Relaxed structures: I41/amd Sn(100) on P21/c MoO2(10-1)

3 cells of Sn(100) on 2 of MoO2(10-1), with [010] along [101]; the film is strained by +1.8% and −4.6% in the plane and +1.8% along its normal. The learned potential PET-MAD placed the film on the substrate, for up to three pairs of terminations. DFT then relaxed up to 6 Å on each side of the interface, with the rest of the substrate held and the rest of the film rigid, and the same atoms of each slab alone.

The interface (Mo20O40Sn24), relaxed in r2SCAN+rVV10:
84
Lattice="0 5.5687 0 -9.7303 0 0 0 0 38.4" pbc="T T F"
O -7.228 3.88 7.547
O -2.363 3.88 7.547
O -6.726 1.195 7.845
O -1.861 1.195 7.845
Mo -7.285 5.237 8.866
Mo -2.42 5.237 8.866
Mo -7.229 2.646 9.012
Mo -2.364 2.646 9.012
O -8.385 1.166 9.738
O -3.52 1.166 9.738
O -8.429 3.983 9.902
O -3.564 3.983 9.902
O -5.944 5.324 10.163
O -1.079 5.324 10.163
O -5.864 2.633 10.288
O -0.999 2.633 10.288
Mo -9.72 1.041 11.273
Mo -4.855 1.041 11.273
Mo -4.906 4.136 11.394
Mo -0.041 4.136 11.394
O -8.761 2.561 12.252
O -3.896 2.561 12.252
O -8.648 5.424 12.412
O -3.783 5.424 12.412
O -6.242 1.197 12.591
O -1.377 1.197 12.591
O -6.33 4.048 12.749
O -1.464 4.048 12.749
Mo -7.336 2.472 13.652
Mo -2.471 2.472 13.652
Mo -7.26 0.005 13.815
Mo -2.395 0.005 13.815
O -8.262 3.996 14.687
O -3.407 3.995 14.695
O -8.379 1.289 14.842
O -3.518 1.288 14.854
O -1.074 2.619 15.043
O -5.955 2.631 15.053
O -5.843 5.506 15.208
O -0.961 5.5 15.188
Mo -9.68 3.905 16.069
Mo -4.832 3.924 16.066
Mo -0.013 1.446 16.222
Mo -4.903 1.459 16.24
O -8.697 5.425 17.101
O -3.842 5.421 17.124
O -8.591 2.715 17.262
O -3.751 2.747 17.261
O -1.314 4.107 17.441
O -6.19 4.129 17.511
O -6.224 1.38 17.745
O -1.357 1.355 17.724
Mo -2.515 5.368 18.45
Mo -7.413 5.38 18.47
Mo -2.43 2.927 18.568
Mo -7.286 2.957 18.642
O -3.198 1.326 19.575
O -8.597 4.166 19.588
O -7.915 1.296 19.688
O -3.348 4.187 19.798
Sn -5.981 4.044 21.443
Sn -4.114 1.318 21.617
Sn -9.258 4.15 21.656
Sn -7.413 1.264 21.838
Sn -0.875 1.361 21.793
Sn -2.851 4.125 21.995
Sn -5.737 4.068 24.479
Sn -0.968 1.304 24.705
Sn -4.197 1.295 24.755
Sn -8.939 4.081 24.768
Sn -7.418 1.293 24.853
Sn -2.413 4.079 24.893
Sn -7.24 1.299 27.781
Sn -3.996 1.299 27.781
Sn -0.753 1.299 27.781
Sn -9.155 4.085 27.781
Sn -5.912 4.085 27.781
Sn -2.668 4.085 27.781
Sn -7.49 1.304 30.755
Sn -4.246 1.304 30.755
Sn -1.003 1.304 30.755
Sn -8.904 4.088 30.753
Sn -5.661 4.088 30.753
Sn -2.417 4.088 30.753

The strained slab of I41/amd Sn(100) alone (Sn24), relaxed in r2SCAN+rVV10:
24
Lattice="0 5.5687 0 -9.7303 0 0 0 0 22.4" pbc="T T F"
Sn -7.225 1.331 6.838
Sn -3.982 1.33 6.838
Sn -0.739 1.33 6.838
Sn -8.962 4.115 6.838
Sn -5.719 4.115 6.838
Sn -2.476 4.115 6.838
Sn -7.344 1.331 9.729
Sn -4.1 1.331 9.729
Sn -0.857 1.331 9.729
Sn -8.845 4.115 9.729
Sn -5.601 4.115 9.73
Sn -2.358 4.115 9.729
Sn -7.137 1.329 12.686
Sn -3.894 1.329 12.686
Sn -0.65 1.329 12.686
Sn -9.053 4.114 12.686
Sn -5.809 4.114 12.686
Sn -2.566 4.114 12.686
Sn -7.387 1.334 15.66
Sn -4.144 1.334 15.66
Sn -0.9 1.334 15.66
Sn -8.802 4.118 15.658
Sn -5.558 4.118 15.658
Sn -2.315 4.118 15.658
